Relaxed structures: Fm-3m TaN(100) on Fm-3m NbN(100)

1 cell of TaN(100) on 1 of NbN(100), with [01-1] along [011]; the film is strained by +0.4% and +0.4% in the plane and +0.1% along its normal. The learned potential PET-MAD placed the film on the substrate, for up to three pairs of terminations. DFT then relaxed up to 6 Å on each side of the interface, with the rest of the substrate held and the rest of the film rigid, and the same atoms of each slab alone.

The interface (12 N, 6 Nb and 6 Ta atoms), relaxed in r2SCAN+rVV10:
24
Lattice="3.1143 0 0 0 3.1143 0 0 0 38.4" pbc="T T F"
N 0.008 0.002 6.79
Nb 1.563 1.558 7.065
Nb 0.001 0.001 8.988
N 1.558 1.559 9.176
N 0 0 11.341
Nb 1.557 1.557 11.341
Nb 0.374 2.892 13.422
N 1.898 1.331 13.63
N 0.237 2.888 15.645
Nb 1.773 1.327 15.872
Nb 0.562 3.06 17.826
N 2.102 1.491 18.146
N 0.507 3.025 20.099
Ta 2.046 1.457 20.353
Ta 0.393 2.922 22.336
N 1.955 1.372 22.632
N 0.471 2.995 24.573
Ta 2.031 1.441 24.863
Ta 0.196 2.732 26.84
N 1.743 1.172 27.039
N 0.26 2.748 29.046
Ta 1.816 1.187 29.293
Ta 0.209 2.716 31.216
N 1.768 1.162 31.574

The slab of Fm-3m NbN(100) alone (6 N and 6 Nb atoms), relaxed in r2SCAN+rVV10:
12
Lattice="3.1143 0 0 0 3.1143 0 0 0 25.6" pbc="T T F"
N 0.008 0.002 7.145
Nb 1.563 1.558 7.421
Nb 0.001 0.001 9.343
N 1.558 1.559 9.531
N 0 0 11.696
Nb 1.557 1.557 11.696
Nb 2.809 2.805 13.756
N 1.271 1.264 14.002
N 2.912 2.877 16.067
Nb 1.35 1.315 16.247
Nb 2.842 2.795 18.196
N 1.288 1.242 18.543

The strained slab of Fm-3m TaN(100) alone (6 N and 6 Ta atoms), relaxed in r2SCAN+rVV10:
12
Lattice="3.1143 0 0 0 3.1143 0 0 0 25.6" pbc="T T F"
N 0.37 0.103 7.016
Ta 1.934 1.662 7.41
Ta 0.306 0.091 9.334
N 1.861 1.649 9.559
N 0.389 0.134 11.533
Ta 1.965 1.696 11.87
Ta 0.038 3.101 13.82
N 1.586 1.541 14.02
N 0.102 0.002 16.026
Ta 1.659 1.556 16.273
Ta 0.052 3.084 18.197
N 1.611 1.531 18.554
